Relaxed point defects in Mg7Al22O40 (Cm)

Each is one defect in a periodic cell, named by the atoms that it adds and removes. Nearby atoms may have rearranged, and its site needn't be the most stable one. Unless it was free, the lattice is the bulk crystal's, which may come from another functional.

One interstitial Ag atom (AgAl66Mg21O120, charge -1), loosely relaxed in r2SCAN:
208
Lattice="9.8203 0 0.0034 4.9101 8.517 0.0017 -3.3578 0 23.1524" pbc="T T T"
Mg 0.013 0.012 0.012
Mg 4.924 2.851 0.011
Mg 9.831 5.687 0.009
O 1.831 0.011 0.749
O 4.052 1.283 0.773
O 8.959 1.58 0.78
O 6.739 2.851 0.757
O 8.958 4.124 0.781
O 4.042 4.418 0.768
O 11.643 5.692 0.758
O 4.042 6.963 0.768
O 8.963 7.255 0.78
O 6.582 0.02 0.904
O 1.67 2.848 0.899
O 6.572 5.693 0.894
Al 2.487 1.425 1.838
Al 7.397 1.442 1.85
Al 2.484 4.273 1.839
Al 7.386 4.268 1.842
Al 4.927 5.692 1.838
Al 7.388 7.115 1.838
Al 12.306 7.111 1.845
Al 4.941 0.018 1.851
Al 9.847 2.849 1.855
O 3.296 0.01 2.839
O 3.287 5.693 2.839
O 8.202 2.858 2.852
O 8.039 0.022 2.984
O 5.847 1.289 2.988
O 0.941 1.576 2.974
O 3.129 2.847 2.977
O 10.758 4.111 2.976
O 5.819 4.427 2.96
O 8.009 5.696 2.973
O 5.823 6.966 2.968
O 10.76 7.278 2.98
Mg 9.838 5.696 3.529
Mg 0.024 0.02 3.622
Mg 4.936 2.857 3.618
Al 6.583 0.028 4.174
Al 1.671 2.837 4.161
Al 6.521 5.697 4.15
Mg 3.293 0.009 4.758
Mg 8.186 2.871 4.786
Mg 3.26 5.695 4.765
O 5.114 0.034 5.434
O 2.389 1.579 5.433
O 10.026 2.826 5.391
O 2.375 4.104 5.423
O 7.216 4.445 5.375
O 5.072 5.694 5.432
O 7.238 6.972 5.418
O 12.203 7.29 5.431
O 7.301 1.279 5.458
O 9.82 5.74 5.48
O 0.015 0.011 5.604
O 4.933 2.847 5.595
Al 10.614 4.268 6.434
Al 8.152 5.71 6.413
Al 0.841 1.444 6.514
Al 5.768 1.436 6.53
Al 3.28 2.843 6.541
Al 5.728 4.278 6.525
Al 5.69 7.085 6.53
Al 10.641 7.127 6.461
Al 8.195 0.003 6.558
O 8.939 4.362 7.319
O 1.652 2.836 7.541
O 11.309 5.712 7.516
O 1.579 0.013 7.633
O 6.569 0.002 7.586
O 9.078 1.351 7.629
O 4.161 1.484 7.593
O 6.51 2.85 7.648
O 4.147 4.168 7.606
O 6.529 5.701 7.564
O 9.013 7.024 7.561
O 4.112 7.164 7.633
Al 3.315 0.019 8.304
Al 8.396 2.919 8.432
Al 3.17 5.523 8.429
Al 9.814 5.663 8.808
Al 0.135 0.043 8.94
Al 5.127 2.796 8.966
Al 1.578 2.99 9.445
O 9.746 3.89 9.372
Al 6.442 5.719 9.402
Al 11.461 8.501 9.431
O 10.418 7.116 9.823
O 5.611 1.35 9.905
O 0.658 1.469 9.902
O 5.719 4.211 9.912
O 8.186 5.704 9.923
O 5.707 7.209 9.917
O 3.529 2.77 9.964
O 8.286 8.509 10.029
O 13.209 8.454 9.973
O 8.002 2.625 10.135
O 3.779 5.72 10.068
Ag 1.623 5.119 10.66
Al 8.747 4.142 11.023
Al 4.108 1.384 11.093
Al 8.955 1.39 11.121
Al 4.27 4.187 11.139
Al 4.231 7.116 11.143
Al 8.908 7.095 11.075
O 9.612 5.633 12.108
O -0.118 0.003 12.179
O 2.593 1.382 12.241
O 4.853 2.774 12.181
O 9.674 2.83 12.209
O 2.594 7.022 12.233
O 9.723 8.456 12.218
O 7.479 1.362 12.317
O 7.416 4.207 12.283
O 4.879 5.671 12.29
O 7.464 7.1 12.264
O 2.73 4.212 12.386
Al 1.668 2.803 12.714
Al 6.612 5.671 12.816
Al 11.488 8.458 12.774
Al 8.006 2.799 13.304
Al 3.21 5.675 13.345
Al 8.029 8.505 13.288
Al -0.135 -0.001 13.924
Al 4.775 2.812 13.923
Al 9.673 5.649 13.884
O 3.905 1.336 14.528
O -1.004 1.46 14.547
O 1.642 2.817 14.53
O 8.808 4.186 14.523
O 1.631 5.66 14.521
O 3.915 7.028 14.538
O 8.819 7.129 14.522
O 6.538 8.499 14.545
O 6.538 2.817 14.567
O 3.945 4.297 14.581
O 6.567 5.666 14.593
O 11.465 8.478 14.566
Mg -0.056 2.829 15.639
Al 2.378 1.427 15.662
Al 7.29 1.379 15.681
Al 2.384 4.212 15.659
Al 7.296 4.266 15.691
Mg 4.861 5.667 15.686
Al 2.372 7.103 15.683
Al 7.3 7.059 15.686
Mg 9.761 8.495 15.65
O 3.066 2.82 16.73
O 8.043 2.828 16.728
O 3.121 5.669 16.721
O 3.066 8.501 16.742
O 8.04 8.502 16.721
O 5.819 1.283 16.774
O 0.912 1.527 16.766
O 0.915 4.125 16.759
O 5.831 4.366 16.798
O 7.986 5.666 16.753
O 5.828 6.972 16.787
O 10.727 7.203 16.784
Mg 4.888 2.826 17.425
Mg 9.807 5.66 17.429
Mg 4.89 8.512 17.429
Al 1.566 2.829 17.93
Al 11.383 8.507 17.945
Al 6.483 5.671 17.95
Al 8.059 2.835 18.532
Al 3.148 5.673 18.527
Al 8.059 8.51 18.527
O 7.202 1.363 19.104
O 2.294 1.467 19.099
O -0.02 2.836 19.115
O 2.292 4.201 19.096
O 7.207 4.306 19.114
O 4.887 5.676 19.123
O 7.204 7.042 19.108
O 2.294 7.145 19.105
O 9.797 8.513 19.123
O 0.038 -0.001 19.336
O 4.948 2.836 19.336
O 9.859 5.675 19.338
Mg -1.674 -0.001 20.324
Al 0.749 1.393 20.337
Al 5.659 1.447 20.342
Mg 3.236 2.838 20.322
Al 5.659 4.229 20.34
Al 0.749 4.286 20.337
Mg 8.147 5.677 20.328
Al 5.66 7.126 20.341
Al 10.568 7.069 20.342
O 6.398 0 21.226
O 1.49 2.84 21.222
O 6.398 5.678 21.225
O 1.461 0.003 21.446
O 1.459 5.679 21.444
O -0.706 1.308 21.506
O 4.204 1.538 21.513
O 6.369 2.84 21.45
O 4.202 4.146 21.509
O 9.113 4.375 21.512
O 9.111 6.985 21.509
O 4.207 7.216 21.513
Mg 3.263 0.005 22.112
Mg 8.172 2.842 22.111
Mg 3.261 5.682 22.106
Al -0.039 0.006 22.654
Al 4.868 2.846 22.658
Al 9.774 5.685 22.655

One interstitial Ag atom (AgAl66Mg21O120, atomic moments summing to 0.6 μB), loosely relaxed in r2SCAN:
208
Lattice="9.8203 0 0.0034 4.9101 8.517 0.0017 -3.3578 0 23.1524" pbc="T T T"
Mg 0.022 0.017 -0.001
Mg 4.929 2.855 0.001
Mg 9.842 5.695 0.005
O 1.836 0.017 0.758
O 4.06 1.29 0.777
O 8.965 1.582 0.772
O 6.741 2.856 0.761
O 8.965 4.129 0.769
O 4.062 4.423 0.777
O 11.656 5.698 0.76
O 4.061 6.969 0.774
O 8.972 7.262 0.781
O 6.59 0.017 0.906
O 1.677 2.858 0.895
O 6.591 5.7 0.905
Al 4.949 0.018 1.848
Al 2.493 1.433 1.832
Al 7.406 1.441 1.837
Al 9.853 2.858 1.832
Al 2.494 4.283 1.83
Al 7.407 4.275 1.835
Al 4.95 5.7 1.843
Al 7.409 7.123 1.84
Al 12.319 7.111 1.838
O 3.306 0.022 2.846
O 8.213 2.859 2.837
O 3.308 5.697 2.838
O 8.049 0.018 2.992
O 5.86 1.281 2.991
O 0.932 1.596 2.968
O 3.124 2.862 2.979
O 10.754 4.129 2.976
O 5.861 4.44 2.989
O 8.049 5.701 2.99
O 5.86 6.967 2.992
O 10.772 7.27 2.994
Mg 0.043 0.023 3.595
Mg 4.947 2.863 3.554
Mg 9.861 5.702 3.6
Al 1.645 2.862 4.136
Al 6.593 0.016 4.164
Al 6.593 5.705 4.162
Mg 8.202 2.862 4.746
Mg 3.313 5.712 4.747
Mg 3.304 0.031 4.763
O 5.132 0.015 5.435
O 2.357 1.612 5.394
O 10.017 2.868 5.437
O 2.373 4.142 5.42
O 5.132 5.712 5.446
O 7.309 1.285 5.455
O 4.961 2.891 5.54
O 7.318 4.448 5.452
O 7.316 6.966 5.459
O 12.225 7.276 5.46
O 0.045 0.019 5.59
O 9.862 5.712 5.598
Al 3.272 2.876 6.422
Al 8.21 0.02 6.54
Al 0.851 1.447 6.506
Al 5.752 1.432 6.483
Al 5.767 4.298 6.485
Al 10.654 4.273 6.502
Al 8.215 5.714 6.531
Al 5.781 7.121 6.52
Al 10.682 7.14 6.528
O 4.068 1.559 7.424
O 1.617 0.025 7.649
O 6.59 0.014 7.606
O 9.08 1.36 7.596
O 1.64 2.875 7.564
O 6.465 2.861 7.625
O 4.126 4.2 7.565
O 9.06 4.356 7.604
O 6.586 5.685 7.594
O 11.41 5.699 7.646
O 9.087 7.046 7.625
O 4.178 7.188 7.598
Al 8.232 2.828 8.286
Al 3.327 5.714 8.296
Al 3.461 0.075 8.399
Al 4.843 2.862 8.805
Al 9.935 5.704 8.939
Al 5.108 8.486 8.953
Al 1.542 2.873 9.401
Al 6.521 5.66 9.439
Al 6.498 0.041 9.525
O 5.014 1.167 9.495
O 5.507 4.245 9.832
O 0.74 1.403 9.898
O 3.265 2.863 9.922
O 10.53 4.315 9.901
O 5.587 7.042 9.898
O 10.441 7.106 9.91
O 3.479 8.475 9.936
O 8.494 2.866 10.007
O 8.266 5.626 9.957
O 3.367 5.674 10.016
O 8.051 8.375 10.102
Ag 6.482 2.306 10.821
Al 3.833 1.325 11.068
Al -0.672 1.352 11.15
Al 3.97 4.271 11.095
Al 9.068 4.269 11.136
Al 4.091 7.07 11.108
Al 8.929 7.074 11.132
O 4.635 2.809 12.128
O -0.068 2.838 12.236
O 7.478 4.193 12.24
O 2.513 4.276 12.249
O 4.793 5.622 12.204
O 9.659 5.675 12.172
O 2.572 7.057 12.23
O 4.838 8.45 12.168
O 9.634 8.511 12.218
O 2.463 1.373 12.273
O 7.441 7.057 12.286
O 7.661 1.361 12.407
Al 11.467 8.482 12.71
Al 1.667 2.843 12.812
Al 6.554 5.634 12.779
Al 3.085 5.67 13.297
Al 7.965 8.482 13.316
Al 8.099 2.843 13.369
Al 4.733 2.818 13.909
Al 9.66 5.683 13.925
Al 4.748 8.496 13.92
O 3.865 1.35 14.518
O 6.516 2.826 14.516
O 8.805 4.192 14.534
O 3.877 4.301 14.514
O 1.598 5.669 14.537
O 3.879 7.019 14.518
O 8.784 7.144 14.536
O 11.439 8.5 14.522
O -0.981 1.47 14.579
O 1.625 2.837 14.584
O 6.532 5.647 14.561
O 6.506 8.499 14.562
Mg 4.827 5.665 15.65
Mg 9.741 8.511 15.639
Al 2.359 1.433 15.694
Al 7.272 1.377 15.666
Mg -0.07 2.836 15.693
Al 2.363 4.228 15.689
Al 7.26 4.273 15.69
Al 2.354 7.114 15.666
Al 7.267 7.064 15.688
O 3.056 2.833 16.742
O 8.008 2.835 16.717
O 3.106 5.672 16.712
O 7.958 5.668 16.738
O 3.048 8.505 16.724
O 8.021 8.51 16.722
O 5.802 1.292 16.757
O 0.9 1.534 16.797
O 0.896 4.141 16.787
O 5.794 4.369 16.777
O 5.796 6.967 16.773
O 10.708 7.212 16.766
Mg 4.877 2.826 17.432
Mg 9.78 5.68 17.434
Mg 4.869 8.509 17.428
Al 6.452 5.673 17.944
Al 11.366 8.512 17.935
Al 1.555 2.839 17.952
Al 3.134 0 18.527
Al 8.043 2.839 18.527
Al 3.135 5.677 18.522
O 4.876 0.002 19.113
O 7.191 1.366 19.091
O 2.287 1.474 19.107
O -0.038 2.842 19.119
O 2.284 4.207 19.103
O 7.192 4.313 19.101
O 4.873 5.679 19.118
O 7.19 7.044 19.098
O 2.283 7.152 19.092
O 0.03 0.003 19.335
O 4.939 2.841 19.338
O 9.85 5.682 19.34
Mg -1.682 0.003 20.317
Al 0.741 1.396 20.336
Al 5.652 1.451 20.336
Mg 3.229 2.843 20.325
Al 5.65 4.235 20.337
Al 0.742 4.292 20.338
Mg 8.138 5.683 20.324
Al 5.652 7.13 20.338
Al 10.562 7.076 20.337
O 6.393 0.005 21.218
O 1.48 2.845 21.219
O 6.391 5.683 21.221
O 1.457 0.006 21.445
O 6.367 2.845 21.443
O 1.458 5.686 21.444
O -0.712 1.31 21.508
O 4.2 1.542 21.513
O 4.197 4.149 21.51
O 9.111 4.385 21.516
O 9.109 6.99 21.511
O 4.201 7.221 21.514
Mg 3.26 0.008 22.108
Mg 8.17 2.848 22.103
Mg 3.261 5.687 22.106
Al -0.039 0.011 22.649
Al 4.868 2.849 22.647
Al 9.783 5.692 22.651

One interstitial Ag atom (AgAl66Mg21O120, charge +2, atomic moments summing to 1 μB), loosely relaxed in r2SCAN:
208
Lattice="9.8203 0 0.0034 4.9101 8.517 0.0017 -3.3578 0 23.1524" pbc="T T T"
O 1.829 0 0.762
O 4.059 1.276 0.78
O 8.967 1.563 0.78
O 6.738 2.839 0.766
O 8.967 4.116 0.78
O 4.058 4.403 0.78
O 11.65 5.68 0.765
O 4.058 6.956 0.78
O 8.968 7.241 0.781
O 6.586 0.001 0.915
O 1.677 2.839 0.91
O 6.586 5.679 0.915
Al 4.942 0 1.835
Al 2.494 1.413 1.824
Al 7.404 1.427 1.829
Al 9.851 2.839 1.832
Al 2.494 4.266 1.824
Al 7.404 4.252 1.828
Al 4.942 5.679 1.835
Al 7.405 7.105 1.828
Al 12.315 7.091 1.83
O 3.303 0 2.836
O 8.212 2.839 2.837
O 3.303 5.679 2.835
O 8.039 0.001 3.002
O 5.853 1.264 3.002
O 0.939 1.576 2.991
O 3.127 2.84 2.997
O 10.76 4.103 2.995
O 5.853 4.416 3.001
O 8.039 5.679 3.001
O 5.853 6.943 3
O 10.763 7.252 3.001
Mg 0.035 0.002 3.556
Mg 4.944 2.84 3.552
Mg 9.855 5.678 3.559
Al 1.66 2.84 4.128
Al 6.579 5.681 4.139
Al 11.489 8.515 4.14
Mg 8.2 2.839 4.723
Mg 3.293 5.681 4.722
Mg 8.204 8.515 4.724
O 2.379 1.571 5.446
O 2.379 4.108 5.446
O 7.3 1.267 5.468
O 10.012 2.839 5.457
O 7.3 4.411 5.467
O 5.106 5.682 5.456
O 7.297 6.946 5.462
O 12.207 7.25 5.464
O 10.017 8.513 5.458
O 0.028 0.003 5.584
O 4.946 2.839 5.585
O 9.848 5.675 5.587
Al 0.837 1.43 6.48
Al 5.753 1.402 6.478
Al 3.272 2.839 6.456
Al 10.657 4.248 6.484
Al 5.752 4.278 6.478
Al 8.197 5.681 6.494
Al 5.749 7.092 6.485
Al 10.659 7.103 6.487
Al 13.107 8.514 6.497
O 1.568 0.002 7.641
O 9.057 1.335 7.618
O 4.122 1.51 7.581
O 1.645 2.839 7.585
O 4.121 4.169 7.578
O 9.056 4.343 7.616
O 6.567 5.686 7.594
O 11.39 5.676 7.642
O 9.054 7.005 7.607
O 4.145 7.192 7.607
O 11.477 8.51 7.596
O 6.473 2.84 7.661
Al 8.234 2.839 8.255
Al 3.311 5.691 8.264
Al 8.22 8.505 8.265
Al 4.88 2.841 8.801
Al 0.089 -0.001 8.904
Al 9.91 5.679 8.903
Al 1.562 2.84 9.405
Al 6.495 5.727 9.416
Al 11.405 8.468 9.418
O 5.473 1.381 9.79
O 5.469 4.302 9.786
O 0.656 1.419 9.883
O 3.312 2.838 9.923
O 10.476 4.262 9.886
O 5.547 7.113 9.885
O 10.455 7.082 9.886
O 8.249 0.028 9.958
O 8.312 2.839 10.036
O 3.33 5.709 9.992
O 8.252 5.652 9.959
O 8.242 8.489 9.992
Al 3.923 1.352 11.061
Ag 6.501 2.839 11.092
Al 3.922 4.326 11.059
Al 4.067 7.091 11.112
Al 8.977 7.107 11.116
Al -0.706 1.361 11.164
Al 9.113 4.315 11.167
O 4.697 2.839 12.117
O 4.813 0.035 12.165
O 2.523 1.403 12.23
O -0.081 2.839 12.215
O 2.524 4.276 12.229
O 4.809 5.644 12.164
O 9.701 5.719 12.169
O 2.56 7.062 12.218
O 7.469 7.131 12.22
O 4.794 8.475 12.168
O 7.564 1.379 12.309
O 7.558 4.294 12.305
Al 1.676 2.84 12.81
Al 6.567 5.734 12.79
Al 11.481 8.46 12.793
Al 3.079 5.68 13.319
Al 7.99 8.515 13.319
Al 8.131 2.838 13.415
Al 9.672 5.698 13.94
Al 4.763 8.498 13.939
Al 4.751 2.838 13.96
O 3.881 1.358 14.49
O -0.993 1.48 14.534
O 6.532 2.839 14.487
O 8.826 4.2 14.535
O 3.881 4.32 14.49
O 1.605 5.679 14.527
O 6.541 5.682 14.548
O 3.883 7.024 14.499
O 8.791 7.172 14.501
O 6.517 8.516 14.528
O 1.63 2.839 14.566
O 11.452 8.513 14.551
Mg 4.833 0.001 15.659
Al 2.365 1.442 15.705
Al 7.279 1.387 15.705
Mg -0.062 2.84 15.705
Al 2.366 4.237 15.705
Al 7.279 4.293 15.705
Mg 4.833 5.678 15.658
Al 2.367 7.114 15.699
Al 7.276 7.081 15.701
O 3.112 0.003 16.706
O 3.068 2.84 16.721
O 8.014 2.84 16.706
O 3.113 5.676 16.707
O 7.971 5.684 16.722
O 3.06 8.512 16.721
O 5.801 1.305 16.755
O 0.901 1.534 16.78
O 0.901 4.145 16.78
O 5.8 4.373 16.754
O 5.8 6.981 16.761
O 10.711 7.216 16.763
Mg 4.882 2.839 17.454
Mg 9.788 5.682 17.455
Mg 4.877 8.515 17.453
Al 1.553 2.84 17.966
Al 6.45 5.68 17.953
Al 11.362 8.516 17.957
Al 3.137 0.002 18.535
Al 8.047 2.84 18.538
Al 3.138 5.677 18.535
O 4.876 0.001 19.106
O 7.192 1.365 19.086
O 2.287 1.476 19.095
O -0.035 2.84 19.11
O 2.287 4.204 19.095
O 7.191 4.315 19.086
O 4.876 5.678 19.106
O 7.192 7.043 19.088
O 2.283 7.152 19.087
O 0.031 0.001 19.344
O 4.941 2.839 19.347
O 9.851 5.679 19.348
Mg -1.681 0 20.324
Al 0.741 1.39 20.346
Al 5.651 1.45 20.346
Mg 3.23 2.84 20.332
Al 5.651 4.229 20.346
Al 0.741 4.29 20.347
Mg 8.139 5.679 20.327
Al 5.652 7.128 20.346
Al 10.562 7.068 20.348
O 6.391 0.001 21.213
O 1.479 2.84 21.215
O 6.391 5.678 21.213
O 1.458 0 21.449
O 6.369 2.839 21.449
O 1.458 5.68 21.45
O -0.713 1.304 21.515
O 4.199 1.535 21.517
O 4.199 4.144 21.517
O 9.107 4.376 21.517
O 9.108 6.984 21.517
O 4.198 7.212 21.515
Mg 3.259 0.001 22.111
Mg 8.17 2.84 22.111
Mg 3.259 5.678 22.111
Al -0.041 0 22.646
Al 4.869 2.839 22.649
Al 9.779 5.68 22.649
Mg -3.338 0.001 23.144
Mg 1.571 2.84 23.148
Mg 6.482 5.678 23.147

One interstitial S atom (Al66Mg21O120S, charge -2), loosely relaxed in r2SCAN:
208
Lattice="9.8203 0 0.0034 4.9101 8.517 0.0017 -3.3578 0 23.1524" pbc="T T T"
Mg 4.914 2.835 0.01
Mg 9.824 5.674 0.016
Mg 4.914 8.513 0.009
O 4.042 1.269 0.791
O 8.952 1.562 0.792
O 6.727 2.834 0.779
O 8.952 4.108 0.794
O 4.047 4.401 0.795
O 11.64 5.674 0.779
O 4.047 6.947 0.795
O 8.951 7.24 0.794
O 6.726 8.514 0.779
O 1.662 2.836 0.909
O 6.576 5.674 0.915
O 11.482 8.512 0.911
Al 2.481 1.413 1.846
Al 7.391 1.418 1.848
Al 2.482 4.26 1.846
Al 12.302 7.087 1.849
Al 9.842 2.836 1.855
Al 7.393 4.25 1.852
Al 4.936 5.674 1.86
Al 7.392 7.097 1.853
Al 9.842 8.512 1.855
O 8.202 2.832 2.86
O 3.294 5.674 2.86
O 8.202 8.515 2.86
O 5.843 1.256 2.998
O 0.933 1.574 2.996
O 3.123 2.839 2.988
O 10.749 4.103 2.994
O 5.847 4.409 2.996
O 8.037 5.674 3
O 5.847 6.938 2.998
O 10.749 7.244 2.992
O 12.943 8.508 2.991
Mg 4.939 2.835 3.602
Mg 9.85 5.674 3.625
Mg 4.939 8.512 3.603
Al 1.665 2.847 4.17
Al 6.578 5.673 4.186
Al 11.485 8.499 4.172
Mg 8.206 2.829 4.776
Mg 3.313 5.672 4.78
Mg 8.204 8.515 4.777
O 7.312 1.233 5.435
O 2.401 1.594 5.433
O 2.376 4.104 5.429
O 5.137 5.671 5.434
O 12.194 7.241 5.428
O 10.028 8.502 5.449
O 10.029 2.842 5.451
O 7.306 4.407 5.45
O 7.306 6.937 5.452
O 0.044 0.005 5.579
O 4.954 2.823 5.58
O 9.856 5.671 5.61
Al 0.866 1.441 6.502
Al 5.775 1.387 6.501
Al 3.294 2.853 6.516
Al 10.677 4.244 6.542
Al 5.761 4.267 6.547
Al 8.187 5.671 6.54
Al 5.76 7.076 6.55
Al 10.676 7.099 6.538
Al 13.115 8.488 6.517
O 4.121 4.194 7.517
O 4.114 7.142 7.507
O 1.612 0.059 7.579
O 9.082 1.349 7.588
O 4.171 1.476 7.583
O 6.521 2.769 7.58
O 1.678 2.856 7.597
O 9.055 4.333 7.603
O 6.59 5.67 7.589
O 9.057 7.009 7.604
O 11.498 8.488 7.596
O 11.411 5.672 7.65
Al 8.224 2.841 8.321
Al 3.375 5.671 8.306
Al 8.224 8.503 8.321
Al 0.107 0.16 8.906
Al 5.017 2.673 8.902
Al 9.896 5.674 8.928
Al 1.668 2.898 9.542
Al 11.485 8.452 9.527
O 5.626 4.098 9.629
Al 6.48 5.675 9.608
O 5.615 7.243 9.616
O 8.326 0.08 9.876
O 5.606 1.332 9.898
O 0.696 1.497 9.905
O 3.421 2.744 9.874
O 10.475 4.283 9.859
O 10.481 7.062 9.861
O 8.306 2.847 10.032
O 3.508 5.667 10.029
O 8.33 5.673 9.989
O 8.308 8.493 10.032
Al 4.05 1.408 11.123
Al 8.957 1.414 11.126
Al 9.024 4.207 11.111
Al 4.396 4.316 11.125
Al 4.377 7.02 11.133
Al 9.029 7.133 11.114
O 5.852 5.683 11.246
O 2.274 4.029 11.921
O 12.114 7.296 11.936
O -0.146 0.011 12.153
O 4.802 0.042 12.221
O 2.558 1.316 12.238
O 7.467 1.502 12.24
O -0.117 2.777 12.223
O 4.766 2.806 12.152
O 9.924 5.67 12.232
O 7.671 4.262 12.337
O 7.68 7.076 12.342
Al 1.99 5.662 12.532
Al 6.534 0.132 12.769
Al 1.617 2.681 12.768
Al 6.674 5.672 12.771
S 4.187 5.654 12.993
Al 8.064 2.826 13.342
Al 8.069 8.513 13.344
Al -0.131 0.023 13.943
Al 4.781 2.804 13.943
Al 9.571 5.673 14.021
O 3.897 1.303 14.518
O -1.013 1.523 14.517
O 6.557 2.829 14.543
O 1.528 5.668 14.461
O 6.556 8.515 14.545
O 6.542 0.032 14.556
O 1.632 2.793 14.554
O 8.815 4.181 14.598
O 6.648 5.675 14.598
O 8.817 7.164 14.602
O 4.006 7.369 14.932
O 4.013 3.964 14.95
Mg 4.826 5.672 15.575
Mg 4.844 0.006 15.676
Al 2.359 1.416 15.698
Al 7.27 1.412 15.698
Mg -0.067 2.824 15.673
Al 2.397 4.196 15.673
Al 7.286 4.282 15.715
Al 2.398 7.148 15.671
Al 7.285 7.065 15.717
O 3.081 5.673 16.73
O -1.934 0.079 16.844
O 5.765 1.331 16.785
O 0.852 1.498 16.785
O 8.022 2.841 16.75
O 0.901 4.121 16.776
O 5.851 4.401 16.828
O 8.007 5.675 16.792
O 5.847 6.948 16.826
O 10.723 7.225 16.78
O 8.022 8.506 16.751
O 2.971 2.746 16.85
Mg 4.822 2.894 17.354
Mg 9.825 5.674 17.437
Mg 4.824 8.456 17.366
Al 6.424 0.026 17.947
Al 1.511 2.804 17.947
Al 6.485 5.674 17.955
Al 8.017 2.833 18.54
Al 3.112 5.674 18.523
Al 8.018 8.515 18.541
O -0.06 2.834 19.143
O 2.252 4.209 19.129
O 2.252 7.141 19.128
O 9.762 8.515 19.147
O 2.243 1.449 19.151
O 7.155 1.382 19.15
O 7.185 4.306 19.153
O 4.851 5.674 19.155
O 7.185 7.043 19.152
O 4.912 2.845 19.326
O 4.911 8.504 19.33
O 9.83 5.675 19.361
Al 0.717 1.38 20.332
Al 5.627 1.452 20.331
Mg 3.204 2.837 20.315
Al 5.625 4.233 20.329
Al 0.727 4.279 20.34
Mg 8.119 5.674 20.345
Al 5.624 7.115 20.331
Al 10.546 7.071 20.344
Mg 3.203 8.513 20.317
O 6.368 0.001 21.24
O 1.458 2.832 21.239
O 6.365 5.674 21.246
O -0.734 1.296 21.524
O 4.175 1.537 21.523
O 6.336 2.84 21.465
O 4.173 4.134 21.527
O 9.094 4.372 21.539
O 1.435 5.675 21.471
O 9.094 6.977 21.539
O 4.173 7.214 21.528
O 6.336 8.508 21.468
Mg 8.145 2.835 22.104
Mg 3.242 5.674 22.107
Mg 8.145 8.515 22.103
Al 4.851 2.837 22.653
Al 9.771 5.674 22.662
Al 4.85 8.511 22.654
